Relaxed point defects in Zn2Si2SbAs3 (C2)

Each is one defect in a periodic cell, named by the atoms that it adds and removes. Nearby atoms may have rearranged, and its site needn't be the most stable one. Unless it was free, the lattice is the bulk crystal's, which may come from another functional.

Ge in place of one As atom (As35GeSb12Si24Zn24, charge -1), relaxed in r2SCAN:
96
Lattice="1.1127 8.5644 10.2535 -1.1127 8.5644 -10.2535 -12.4981 5.7096 0.0189" pbc="T T T"
As -4.908 10.079 -8.889
As -11.147 12.928 -8.886
As -2.403 7.164 -7.674
As -8.645 10.023 -7.675
Si -4.283 11.569 -7.123
Si -10.57 14.448 -7.114
As -6.127 12.934 -6.484
Ge -12.401 15.791 -6.422
Zn -1.662 8.575 -5.815
Zn -7.959 11.428 -5.787
Sb -3.678 10.095 -5.127
Sb -9.919 12.97 -5.128
Zn -11.924 17.097 -4.456
Zn -5.649 8.562 -4.445
Zn -11.888 11.446 -4.432
Zn -5.655 14.265 -4.447
As -1.242 7.224 -3.773
As -7.48 10.071 -3.761
As -1.223 12.938 -3.765
As -7.483 15.789 -3.774
Si -3.064 5.854 -3.108
Si -9.323 8.715 -3.095
Si -3.066 11.567 -3.13
Si -9.325 14.423 -3.115
As -4.961 7.172 -2.553
As -4.964 12.878 -2.557
As -11.222 10.03 -2.549
As -11.208 15.746 -2.538
Si -0.611 2.993 -2.01
Si -6.858 5.864 -1.988
Si -0.604 8.713 -2.012
Si -6.862 11.566 -1.998
Si -0.623 14.424 -2.003
Si -6.862 17.268 -2.004
As -2.451 4.363 -1.351
As -2.446 10.083 -1.363
As -8.699 12.94 -1.352
As -8.695 18.642 -1.352
As -8.705 7.226 -1.333
As -2.448 15.806 -1.337
Zn -4.278 2.856 -0.666
Zn -4.279 8.581 -0.673
Zn -10.523 11.428 -0.662
Zn -4.277 14.283 -0.674
Zn -10.528 17.134 -0.656
Zn -10.54 5.712 -0.649
Sb -6.252 4.399 0.014
Sb -12.494 7.277 0.025
Sb -0.002 7.256 -0.003
Sb -6.264 10.104 0.008
Sb -0.006 12.968 0.004
Sb -6.255 15.82 0.011
Zn -1.972 5.709 0.679
Zn -8.231 8.56 0.711
Zn -1.969 11.412 0.673
Zn -8.218 14.263 0.692
Zn -1.948 17.139 0.699
Zn -8.228 19.972 0.686
As -3.793 7.232 1.35
As -3.806 12.922 1.35
As -10.065 10.085 1.355
As -10.044 15.789 1.376
Si -5.628 5.867 2.011
Si -5.642 11.56 2.011
Si -11.883 14.417 2.027
Si -5.635 17.277 2.017
Si -11.882 20.143 2.021
Si -11.882 8.695 2.061
As -1.291 4.316 2.546
As -7.527 7.148 2.575
As -1.284 10.023 2.564
As -7.536 12.872 2.583
Si -3.18 8.71 3.126
Si -9.43 11.547 3.13
Si -3.18 14.41 3.11
Si -9.432 17.279 3.145
As -5.022 10.079 3.78
As -11.266 12.925 3.787
As -5.015 15.785 3.774
As -11.269 18.656 3.792
Zn -0.598 5.688 4.44
Zn -6.864 8.569 4.447
Zn -0.598 11.427 4.448
Zn -6.846 14.278 4.462
Sb -2.566 7.245 5.13
Sb -2.569 12.968 5.13
Sb -8.819 15.821 5.149
Sb -8.837 10.101 5.154
Zn -4.537 11.419 5.81
Zn -10.787 14.261 5.819
As -0.12 10.075 6.471
As -6.362 12.943 6.498
Si -1.958 8.708 7.135
Si -8.202 11.571 7.137
As -3.854 10.023 7.698
As -10.104 12.876 7.712

Ge in place of one As atom (As35GeSb12Si24Zn24, charge +1), relaxed in r2SCAN:
96
Lattice="1.1127 8.5644 10.2535 -1.1127 8.5644 -10.2535 -12.4981 5.7096 0.0189" pbc="T T T"
As -4.909 10.092 -8.895
As -11.143 12.914 -8.915
As -2.334 7.218 -7.692
As -8.637 10.027 -7.679
Si -4.284 11.595 -7.146
Si -10.572 14.414 -7.139
As -6.131 12.946 -6.481
Ge -12.358 15.896 -6.458
Zn -7.95 11.427 -5.799
Zn -1.717 8.554 -5.712
Sb -3.663 10.148 -5.128
Sb -9.923 12.959 -5.138
Zn -5.658 14.289 -4.454
Zn -5.639 8.548 -4.439
Zn -11.886 11.418 -4.44
Zn -11.985 17.099 -4.351
As -7.455 10.094 -3.769
As -1.243 12.975 -3.755
As -7.493 15.798 -3.774
As -1.229 7.209 -3.744
Si -3.082 5.841 -3.108
Si -9.305 8.72 -3.114
Si -3.077 11.59 -3.1
Si -9.328 14.425 -3.129
As -4.969 7.163 -2.555
As -11.206 10.033 -2.559
As -4.974 12.907 -2.56
As -11.219 15.725 -2.517
Si -0.606 3.015 -2.014
Si -6.87 5.847 -2.001
Si -0.618 8.713 -1.986
Si -6.857 11.587 -1.999
Si -0.623 14.453 -1.979
Si -6.859 17.275 -2.005
As -8.693 7.232 -1.351
As -2.458 10.09 -1.352
As -8.697 12.958 -1.36
As -8.707 18.634 -1.355
As -2.451 4.371 -1.35
As -2.463 15.817 -1.338
Zn -4.277 2.862 -0.674
Zn -10.519 5.72 -0.665
Zn -4.287 8.582 -0.677
Zn -10.525 11.452 -0.697
Zn -4.28 14.289 -0.669
Zn -10.528 17.138 -0.645
Sb -6.251 4.395 0.004
Sb -12.485 7.276 0.012
Sb -0.008 7.251 0.008
Sb -6.253 10.122 0.003
Sb -0.012 12.966 0.002
Sb -6.255 15.82 0.011
Zn -1.999 5.734 0.669
Zn -8.222 8.572 0.688
Zn -1.976 11.421 0.688
Zn -8.227 14.27 0.686
Zn -1.954 17.165 0.677
Zn -8.21 19.962 0.677
As -10.043 10.116 1.316
As -3.815 7.249 1.351
As -3.79 12.955 1.361
As -10.048 15.789 1.373
Si -5.634 5.863 2.003
Si -11.892 8.776 2.004
Si -5.636 11.586 2.013
Si -11.892 14.429 2.024
Si -5.631 17.285 2.011
Si -11.86 20.134 2.018
As -1.298 4.366 2.543
As -7.543 7.154 2.55
As -1.289 10.029 2.566
As -7.532 12.89 2.581
Si -3.185 8.719 3.124
Si -9.444 11.573 3.107
Si -3.147 14.454 3.134
Si -9.419 17.281 3.131
As -5.035 10.087 3.77
As -11.267 12.947 3.788
As -5.004 15.801 3.776
As -11.259 18.648 3.785
Zn -0.601 5.728 4.445
Zn -6.853 8.542 4.427
Zn -0.593 11.429 4.447
Zn -6.843 14.284 4.466
Sb -2.572 7.263 5.132
Sb -8.863 10.057 5.085
Sb -2.573 12.965 5.125
Sb -8.814 15.823 5.139
Zn -4.552 11.408 5.803
Zn -10.792 14.287 5.817
As -0.124 10.088 6.481
As -6.391 12.911 6.475
Si -1.967 8.727 7.138
Si -8.246 11.536 7.138
As -3.861 10.036 7.695
As -10.112 12.884 7.699

Ge in place of one As atom (As35GeSb12Si24Zn24, atomic moments summing to 0.5 μB), relaxed in r2SCAN:
96
Lattice="1.1127 8.5644 10.2535 -1.1127 8.5644 -10.2535 -12.4981 5.7096 0.0189" pbc="T T T"
As -4.908 10.087 -8.897
As -11.145 12.923 -8.907
As -2.362 7.197 -7.684
As -8.643 10.028 -7.676
Si -4.288 11.588 -7.14
Si -10.556 14.422 -7.136
As -6.133 12.943 -6.488
Ge -12.372 15.841 -6.459
Zn -7.954 11.43 -5.793
Zn -1.706 8.569 -5.743
Sb -3.681 10.129 -5.129
Sb -9.92 12.966 -5.132
Zn -5.657 14.273 -4.453
Zn -5.647 8.552 -4.441
Zn -11.882 11.426 -4.438
Zn -11.968 17.09 -4.387
As -1.228 7.207 -3.753
As -7.467 10.083 -3.769
As -1.244 12.957 -3.766
As -7.483 15.793 -3.783
Si -3.073 5.843 -3.11
Si -9.313 8.717 -3.111
Si -3.078 11.58 -3.114
Si -9.318 14.422 -3.125
As -4.964 7.164 -2.554
As -11.214 10.027 -2.554
As -4.973 12.894 -2.556
As -11.213 15.723 -2.526
Si -0.612 3.003 -2.016
Si -6.868 5.853 -2
Si -0.617 8.712 -1.998
Si -6.865 11.577 -2.002
Si -0.623 14.436 -1.996
Si -6.864 17.271 -2.011
As -2.46 10.085 -1.359
As -8.703 12.948 -1.356
As -8.703 18.639 -1.354
As -2.452 4.367 -1.35
As -8.699 7.23 -1.347
As -2.456 15.808 -1.339
Zn -4.283 2.861 -0.674
Zn -10.53 5.722 -0.66
Zn -4.291 8.582 -0.674
Zn -10.529 11.44 -0.683
Zn -4.284 14.29 -0.671
Zn -10.529 17.136 -0.655
Sb -6.253 4.398 0.005
Sb -12.491 7.279 0.015
Sb -0.007 7.256 0.001
Sb -6.259 10.122 0.004
Sb -0.01 12.966 0.001
Sb -6.26 15.824 0.009
Zn -1.987 5.724 0.67
Zn -8.225 8.567 0.69
Zn -1.974 11.415 0.677
Zn -8.226 14.266 0.686
Zn -1.951 17.153 0.684
Zn -8.218 19.967 0.679
As -3.805 7.241 1.349
As -10.05 10.103 1.33
As -3.792 12.944 1.354
As -10.05 15.79 1.369
Si -5.632 5.865 2.001
Si -11.889 8.75 2.019
Si -5.635 11.577 2.012
Si -11.889 14.422 2.024
Si -5.635 17.284 2.012
Si -11.867 20.138 2.016
As -1.298 4.347 2.541
As -7.534 7.155 2.554
As -1.288 10.027 2.564
As -7.535 12.88 2.579
Si -3.184 8.714 3.122
Si -9.441 11.561 3.113
Si -3.165 14.44 3.125
Si -9.427 17.277 3.134
As -5.027 10.085 3.773
As -11.27 12.935 3.785
As -5.015 15.796 3.774
As -11.264 18.651 3.784
Zn -0.607 5.719 4.44
Zn -6.856 8.555 4.429
Zn -0.597 11.431 4.445
Zn -6.847 14.282 4.461
Sb -2.576 7.258 5.131
Sb -8.86 10.067 5.108
Sb -2.575 12.968 5.126
Sb -8.818 15.822 5.141
Zn -4.544 11.411 5.805
Zn -10.79 14.272 5.815
As -0.122 10.082 6.471
As -6.381 12.921 6.481
Si -1.959 8.718 7.136
Si -8.229 11.545 7.134
As -3.857 10.027 7.695
As -10.108 12.88 7.704

One interstitial H atom (As18HSb6Si12Zn12, charge +1), relaxed in r2SCAN:
49
Lattice="3.6809 -8.5644 5.122 3.6809 8.5644 5.122 -5.1363 0 10.263" pbc="T T T"
H 0.337 0.661 3.593
As 1.24 -4.213 3.75
As 1.46 1.716 3.66
Zn -0.989 -0.308 4.634
Zn 1.731 -2.874 5.755
Zn 1.716 2.905 5.876
As -0.1 -1.417 6.551
Si 4.316 -5.456 6.997
Si 4.304 0.152 7.107
Si 4.314 5.846 7.119
As 2.39 7.133 7.638
As 2.415 -4.232 7.661
As 2.401 1.439 7.674
Si 0.523 -5.553 8.197
Si 0.488 5.849 8.231
Si 0.503 0.16 8.253
As -1.325 -4.228 8.901
As 4.926 -1.328 8.88
As -1.334 1.516 8.888
Zn 3.095 -2.835 9.543
Zn 3.091 2.843 9.546
Zn -3.149 -0.008 9.556
Sb 1.088 -6.963 10.246
Sb 1.122 -1.308 10.241
Sb 1.135 4.399 10.231
Zn -0.84 -2.871 10.91
Zn 5.409 0.018 10.902
Zn -0.836 2.86 10.897
As 3.541 -4.179 11.578
As -2.679 -1.353 11.576
As 3.584 1.517 11.567
Si 1.763 0.155 12.231
Si 1.73 -5.548 12.262
Si 1.714 5.815 12.275
As -0.166 -4.252 12.802
As -0.121 1.469 12.774
As -0.152 7.163 12.803
Si -2.057 -5.56 13.349
Si -1.963 0.118 13.31
Si -2.055 5.883 13.359
As 2.364 -1.319 14.007
Zn 0.531 -2.826 14.654
Zn 0.526 2.833 14.693
Sb -1.433 -7.018 15.345
Sb -1.45 -1.302 15.361
Sb -1.439 4.407 15.355
Zn 2.826 -0.001 16.05
As 1.047 -4.14 16.676
As 0.996 1.508 16.714

One interstitial H atom (As18HSb6Si12Zn12, charge -1), loosely relaxed in r2SCAN:
49
Lattice="3.6809 -8.5644 5.122 3.6809 8.5644 5.122 -5.1363 0 10.263" pbc="T T T"
As 1.201 -4.212 3.777
As 1.205 1.48 3.807
Zn -0.614 -0.048 4.474
Sb 3.649 -7.064 5.118
Sb 3.671 -1.326 5.147
Zn 1.714 -2.88 5.801
Zn 1.766 2.91 5.775
As -0.102 -1.369 6.498
Si 4.262 -5.626 7.14
Si 4.243 5.794 7.087
Si 4.234 0.148 7.169
As 2.384 -4.286 7.692
As 2.356 1.482 7.673
As 2.379 7.128 7.707
Si 0.486 -5.576 8.262
Si 0.493 0.15 8.25
Si 0.474 5.843 8.265
As -1.369 -4.24 8.915
As 4.824 -1.336 8.938
As -1.332 1.513 8.921
Zn 3.035 -2.886 9.598
Zn -3.137 -0.013 9.639
Zn 3.051 2.834 9.585
Sb 1.105 -7.034 10.256
Sb 1.074 -1.313 10.266
Sb 1.097 4.402 10.286
Zn -0.899 -2.88 10.927
Zn 5.354 -0.035 10.955
Zn -0.848 2.813 10.963
As 3.538 -4.217 11.621
As 3.533 1.491 11.623
As -2.72 -1.377 11.652
Si 1.708 -5.579 12.269
Si 1.699 0.124 12.292
Si 1.746 5.854 12.291
As -0.207 -4.291 12.8
As -0.196 1.423 12.859
As -0.06 7.203 12.853
Si -2.105 -5.582 13.386
Si -2.096 0.117 13.409
As 2.317 -1.374 14.056
Zn 0.472 -2.927 14.711
Zn 0.387 2.884 14.759
Sb -1.543 4.556 15.217
Zn 2.812 -0.019 16.093
As 0.947 -4.312 16.7
As 0.95 1.5 16.75
H 1.177 -1.597 16.867
Si 1.482 -2.421 18.094

One interstitial H atom (As18HSb6Si12Zn12, atomic moments summing to 0.4 μB), loosely relaxed in r2SCAN:
49
Lattice="3.6809 -8.5644 5.122 3.6809 8.5644 5.122 -5.1363 0 10.263" pbc="T T T"
As 1.235 -4.19 3.743
As 1.549 1.798 3.662
H 0.422 0.639 3.784
Zn -0.88 -0.271 4.582
Zn 1.71 -2.854 5.757
Zn 1.715 2.904 5.877
As -0.132 -1.413 6.536
Si 4.325 -5.46 7.024
Si 4.294 0.141 7.114
Si 4.316 5.881 7.116
As 2.405 -4.236 7.649
As 2.384 7.141 7.648
As 2.397 1.431 7.675
Si 0.524 -5.565 8.206
Si 0.491 0.15 8.242
Si 0.486 5.853 8.196
As -1.326 -4.25 8.908
As 4.92 -1.343 8.888
As -1.339 1.513 8.887
Zn 3.086 2.857 9.538
Zn 3.092 -2.867 9.55
Zn -3.151 -0.009 9.558
Sb 1.08 -7.02 10.229
Sb 1.126 -1.311 10.235
Sb 1.122 4.415 10.217
Zn -0.844 -2.869 10.902
Zn 5.414 0.013 10.905
Zn -0.851 2.874 10.899
As 3.519 -4.22 11.576
As -2.67 -1.336 11.587
As 3.592 1.523 11.555
Si 1.703 -5.585 12.233
Si 1.77 0.161 12.219
Si 1.708 5.809 12.282
As -0.172 -4.259 12.793
As -0.11 1.481 12.768
As -0.165 7.159 12.799
Si -1.958 0.149 13.314
Si -2.065 -5.561 13.353
Si -2.058 5.867 13.361
As 2.358 -1.332 13.981
Zn 0.518 -2.809 14.637
Zn 0.517 2.829 14.701
Sb -1.431 -7.01 15.356
Sb -1.463 -1.297 15.355
Sb -1.442 4.4 15.371
Zn 2.805 -0.029 16.029
As 1.027 -4.12 16.655
As 0.984 1.5 16.723

Al in place of one Si atom (AlAs36Sb12Si23Zn24, charge -1), relaxed in r2SCAN:
96
Lattice="1.1127 8.5644 10.2535 -1.1127 8.5644 -10.2535 -12.4981 5.7096 0.0189" pbc="T T T"
As -4.905 10.086 -8.884
As -11.158 12.944 -8.879
As -2.398 7.183 -7.697
As -8.649 10.021 -7.674
Si -4.305 11.598 -7.12
Si -10.547 14.409 -7.08
As -6.163 12.931 -6.467
As -12.363 15.747 -6.427
Zn -1.686 8.561 -5.795
Zn -7.965 11.406 -5.777
Sb -3.672 10.111 -5.134
Sb -9.919 12.942 -5.094
Zn -5.628 8.566 -4.43
Zn -11.901 11.413 -4.426
Zn -5.648 14.274 -4.449
Zn -11.886 17.09 -4.437
As -1.238 7.215 -3.767
As -7.474 10.061 -3.755
As -1.218 12.927 -3.792
As -7.471 15.799 -3.772
Si -3.061 5.841 -3.107
Si -9.323 8.709 -3.097
Si -3.061 11.568 -3.131
Si -9.302 14.425 -3.109
As -4.957 7.157 -2.553
As -4.963 12.876 -2.563
As -11.218 10.021 -2.541
As -11.196 15.728 -2.531
Si -0.607 2.969 -2.016
Si -6.864 5.862 -1.985
Si -0.599 8.705 -2.005
Si -6.857 11.566 -2
Si -0.61 14.416 -2.021
Si -6.858 17.281 -1.999
As -2.439 4.358 -1.352
As -2.439 10.082 -1.366
As -2.458 15.78 -1.373
As -8.702 7.229 -1.328
As -8.687 12.947 -1.347
As -8.694 18.653 -1.345
Zn -4.27 2.86 -0.661
Zn -10.549 5.716 -0.669
Zn -4.266 8.575 -0.684
Zn -10.498 11.424 -0.658
Zn -4.283 14.278 -0.681
Zn -10.521 17.136 -0.657
Sb -6.247 4.4 0.016
Sb -12.5 7.249 -0.009
Sb -0.008 7.236 -0.004
Sb -6.227 10.113 0.002
Sb -6.25 15.827 0.012
Sb -12.497 18.679 0.016
Zn -1.955 17.134 0.641
Zn -2.004 5.712 0.694
Zn -8.219 8.6 0.698
Zn -1.966 11.415 0.668
Zn -8.211 14.273 0.698
Zn -8.223 19.989 0.696
As -3.828 7.239 1.354
As -10.01 10.133 1.357
As -3.79 12.94 1.351
As -10.048 15.789 1.371
Si -5.656 5.863 2.025
Al -11.88 8.728 2.044
Si -5.626 11.574 2.01
Si -11.885 14.408 2.017
Si -5.63 17.287 2.016
Si -11.885 20.142 2.02
As -1.285 10.018 2.547
As -1.345 4.333 2.565
As -7.552 7.17 2.576
As -7.502 12.902 2.59
Si -3.183 8.714 3.118
Si -9.399 11.581 3.104
Si -3.174 14.432 3.116
Si -9.431 17.272 3.141
As -5.015 10.089 3.779
As -11.259 12.927 3.778
As -5.007 15.805 3.783
As -11.273 18.647 3.784
Zn -0.614 5.702 4.422
Zn -0.609 11.421 4.428
Zn -6.853 8.576 4.45
Zn -6.827 14.29 4.471
Sb -2.568 7.262 5.127
Sb -8.826 10.113 5.121
Sb -2.569 12.973 5.123
Sb -8.816 15.815 5.148
Zn -4.535 11.425 5.813
Zn -10.795 14.261 5.811
As -0.126 10.082 6.448
As -6.366 12.938 6.499
Si -1.96 8.718 7.125
Si -8.207 11.559 7.13
As -3.852 10.034 7.701
As -10.095 12.87 7.698

Cu in place of one Zn atom (As36CuSb12Si24Zn23, charge -1), relaxed in r2SCAN:
96
Lattice="1.1127 8.5644 10.2535 -1.1127 8.5644 -10.2535 -12.4981 5.7096 0.0189" pbc="T T T"
As -4.905 10.082 -8.891
As -11.167 12.938 -8.877
As -8.644 10.024 -7.678
As -2.381 7.216 -7.629
Si -4.284 11.548 -7.1
Si -10.565 14.445 -7.112
As -6.127 12.934 -6.48
As -12.444 15.744 -6.45
Cu -1.687 8.544 -5.802
Zn -7.965 11.434 -5.793
Sb -3.597 10.054 -5.15
Sb -9.943 12.967 -5.118
Zn -5.615 8.597 -4.451
Zn -11.92 17.103 -4.458
Zn -11.933 11.448 -4.416
Zn -5.652 14.265 -4.444
As -1.259 7.268 -3.829
As -7.474 10.083 -3.767
As -1.236 12.928 -3.773
As -7.48 15.789 -3.766
Si -3.044 5.874 -3.118
Si -9.316 8.72 -3.106
Si -3.081 11.548 -3.145
Si -9.325 14.422 -3.114
As -4.962 7.171 -2.565
As -11.217 10.03 -2.55
As -4.962 12.878 -2.556
As -11.222 15.731 -2.55
Si -0.609 3.005 -1.998
Si -6.855 5.861 -1.999
Si -0.62 8.691 -2.028
Si -6.859 11.569 -1.999
Si -0.617 14.414 -2.008
Si -6.86 17.276 -1.997
As -2.45 4.374 -1.351
As -2.445 10.081 -1.365
As -8.7 7.225 -1.347
As -8.7 12.939 -1.347
As -2.445 15.797 -1.347
As -8.699 18.648 -1.341
Zn -4.273 2.859 -0.664
Zn -10.533 5.716 -0.655
Zn -4.273 8.571 -0.68
Zn -10.531 11.427 -0.66
Zn -4.274 14.278 -0.672
Zn -10.536 17.134 -0.671
Sb -0.003 1.55 0.009
Sb -6.25 4.403 0.009
Sb -0.003 7.26 -0.002
Sb -6.252 10.107 0.008
Sb -0.002 12.968 0.004
Sb -6.249 15.82 0.011
Zn -1.958 5.7 0.69
Zn -8.22 8.559 0.691
Zn -1.971 11.411 0.667
Zn -8.217 14.272 0.689
Zn -1.957 17.112 0.71
Zn -8.225 19.992 0.696
As -3.793 7.226 1.353
As -10.052 10.077 1.366
As -3.796 12.933 1.359
As -10.046 15.794 1.368
Si -5.634 5.862 2.016
Si -5.634 11.568 2.01
Si -11.884 14.423 2.023
Si -5.628 17.277 2.018
Si -11.914 20.152 2.029
Si -11.876 8.694 2.051
As -1.283 4.303 2.57
As -7.533 7.167 2.576
As -1.283 10.027 2.565
As -7.532 12.878 2.578
Si -3.179 8.713 3.123
Si -9.428 11.562 3.132
Si -3.153 14.439 3.111
Si -9.435 17.287 3.137
As -5.016 10.085 3.781
As -11.264 12.938 3.789
As -5.007 15.793 3.781
As -11.27 18.661 3.79
Zn -0.596 5.708 4.451
Zn -6.85 8.573 4.458
Zn -0.6 11.434 4.451
Zn -6.838 14.285 4.458
Sb -2.569 7.256 5.131
Sb -8.83 10.104 5.143
Sb -2.566 12.982 5.13
Sb -8.816 15.824 5.14
Zn -4.523 11.427 5.815
Zn -10.782 14.272 5.825
As -0.115 10.083 6.481
As -6.366 12.934 6.489
Si -1.951 8.712 7.137
Si -8.206 11.566 7.143
As -3.85 10.024 7.7
As -10.103 12.876 7.712

Cu in place of one Zn atom (As36CuSb12Si24Zn23, charge +1), relaxed in r2SCAN:
96
Lattice="1.1127 8.5644 10.2535 -1.1127 8.5644 -10.2535 -12.4981 5.7096 0.0189" pbc="T T T"
As -4.897 10.073 -8.882
As -11.16 12.922 -8.893
As -8.638 10.015 -7.672
As -2.34 7.192 -7.627
Si -4.248 11.538 -7.109
Si -10.588 14.416 -7.122
As -6.116 12.911 -6.464
As -12.471 15.788 -6.47
Cu -1.669 8.534 -5.784
Zn -7.96 11.424 -5.8
Sb -3.585 10.06 -5.093
Sb -9.95 12.956 -5.115
Zn -11.946 11.435 -4.454
Zn -5.62 8.531 -4.45
Zn -5.656 14.267 -4.447
Zn -11.927 17.111 -4.445
As -1.311 7.256 -3.805
As -7.454 10.089 -3.774
As -1.231 12.941 -3.764
As -7.488 15.783 -3.761
Si -3.086 5.833 -3.105
Si -9.316 8.721 -3.117
Si -3.065 11.568 -3.095
Si -9.334 14.419 -3.113
As -11.232 10.042 -2.551
As -4.966 12.889 -2.555
As -11.238 15.727 -2.554
As -4.976 7.156 -2.543
Si -0.614 3 -2.005
Si -6.873 5.85 -1.99
Si -0.637 8.708 -2.015
Si -6.853 11.573 -1.994
Si -0.607 14.423 -1.992
Si -6.86 17.266 -1.991
As -2.452 4.359 -1.34
As -8.7 7.234 -1.34
As -2.453 10.084 -1.327
As -8.699 12.936 -1.347
As -2.44 15.789 -1.326
As -8.699 18.633 -1.339
Zn -4.279 2.851 -0.661
Zn -10.524 5.716 -0.665
Zn -4.282 8.569 -0.667
Zn -10.529 11.433 -0.668
Zn -4.266 14.273 -0.661
Zn -10.525 17.122 -0.667
Sb -6.252 4.387 0.017
Sb -12.494 7.249 0.024
Sb -0.016 7.24 -0.004
Sb -6.252 10.105 0.011
Sb -6.244 15.807 0.015
Sb -12.495 18.654 0.016
Zn -1.99 5.705 0.685
Zn -8.212 8.56 0.702
Zn -1.962 11.416 0.705
Zn -8.214 14.26 0.692
Zn -1.951 17.119 0.718
Zn -8.215 19.971 0.697
As -3.81 7.222 1.365
As -10.037 10.085 1.358
As -3.786 12.935 1.365
As -10.042 15.781 1.362
Si -5.642 5.847 2.022
Si -11.882 8.734 2.012
Si -5.626 11.568 2.015
Si -11.883 14.419 2.014
Si -5.628 17.271 2.019
Si -11.886 20.125 2.012
As -1.277 4.326 2.567
As -7.55 7.155 2.59
As -1.275 10.015 2.575
As -7.517 12.881 2.58
Si -3.174 8.705 3.132
Si -9.418 11.569 3.129
Si -3.133 14.421 3.131
Si -9.418 17.263 3.132
As -5.019 10.073 3.776
As -11.26 12.933 3.78
As -4.994 15.781 3.776
As -11.261 18.636 3.781
Zn -0.591 5.716 4.456
Zn -6.849 8.561 4.461
Zn -0.587 11.417 4.456
Zn -6.825 14.27 4.469
Sb -2.568 7.245 5.142
Sb -8.831 10.094 5.13
Sb -2.573 12.942 5.137
Sb -8.81 15.804 5.143
Zn -4.541 11.398 5.816
Zn -10.789 14.262 5.822
As -0.121 10.069 6.491
As -6.37 12.915 6.496
Si -1.959 8.705 7.156
Si -8.217 11.548 7.152
As -3.855 10.015 7.71
As -10.102 12.873 7.708

Cu in place of one Zn atom (As36CuSb12Si24Zn23, atomic moments summing to 0.6 μB), relaxed in r2SCAN:
96
Lattice="1.1127 8.5644 10.2535 -1.1127 8.5644 -10.2535 -12.4981 5.7096 0.0189" pbc="T T T"
As -4.901 10.078 -8.892
As -11.166 12.933 -8.884
As -8.647 10.024 -7.675
As -2.373 7.197 -7.635
Si -4.259 11.543 -7.112
Si -10.587 14.427 -7.113
As -6.117 12.919 -6.462
As -12.466 15.78 -6.455
Cu -1.674 8.522 -5.792
Zn -7.966 11.432 -5.797
Sb -3.594 10.055 -5.107
Sb -9.947 12.967 -5.112
Zn -5.625 8.539 -4.448
Zn -11.942 11.448 -4.439
Zn -5.649 14.273 -4.44
Zn -11.916 17.11 -4.446
As -1.296 7.269 -3.8
As -7.455 10.089 -3.777
As -1.228 12.938 -3.769
As -7.48 15.791 -3.764
Si -3.073 5.849 -3.107
Si -9.313 8.723 -3.116
Si -3.062 11.563 -3.109
Si -9.321 14.423 -3.11
As -11.225 10.041 -2.552
As -4.962 12.882 -2.556
As -4.971 7.161 -2.545
As -11.224 15.728 -2.548
Si -0.616 3.003 -2.004
Si -6.871 5.857 -1.993
Si -0.629 8.709 -2.011
Si -6.856 11.571 -1.997
Si -0.611 14.422 -2.001
Si -6.862 17.276 -1.993
As -2.453 4.368 -1.344
As -8.705 7.235 -1.342
As -2.451 10.087 -1.336
As -8.7 12.938 -1.343
As -2.443 15.795 -1.341
As -8.702 18.645 -1.339
Zn -4.281 2.857 -0.664
Zn -10.532 5.719 -0.658
Zn -4.279 8.571 -0.671
Zn -10.529 11.428 -0.661
Zn -4.269 14.278 -0.667
Zn -10.534 17.133 -0.667
Sb -0.001 1.552 0.006
Sb -6.251 4.4 0.016
Sb -0.006 7.254 0
Sb -6.251 10.111 0.01
Sb -0.002 12.962 0.001
Sb -6.247 15.819 0.012
Zn -1.975 5.71 0.684
Zn -8.21 8.56 0.697
Zn -1.965 11.417 0.691
Zn -8.215 14.27 0.692
Zn -1.953 17.113 0.708
Zn -8.22 19.988 0.696
As -3.803 7.227 1.361
As -10.037 10.081 1.365
As -3.795 12.932 1.358
As -10.047 15.79 1.363
Si -5.637 5.852 2.025
Si -11.877 8.72 2.028
Si -5.631 11.567 2.017
Si -11.884 14.423 2.023
Si -5.632 17.279 2.017
Si -11.902 20.142 2.019
As -1.278 4.321 2.563
As -7.548 7.158 2.587
As -1.281 10.023 2.574
As -7.527 12.88 2.579
Si -3.18 8.71 3.129
Si -9.424 11.567 3.134
Si -3.154 14.425 3.115
Si -9.432 17.276 3.134
As -5.018 10.081 3.783
As -11.265 12.936 3.786
As -5.007 15.785 3.773
As -11.27 18.653 3.785
Zn -0.597 5.716 4.454
Zn -6.849 8.569 4.458
Zn -0.599 11.432 4.455
Zn -6.841 14.282 4.462
Sb -2.569 7.255 5.138
Sb -8.828 10.101 5.139
Sb -2.576 12.967 5.134
Sb -8.819 15.819 5.142
Zn -4.534 11.416 5.817
Zn -10.787 14.269 5.825
As -0.119 10.078 6.483
As -6.37 12.931 6.491
Si -1.955 8.712 7.146
Si -8.21 11.561 7.148
As -3.853 10.023 7.703
As -10.101 12.879 7.711
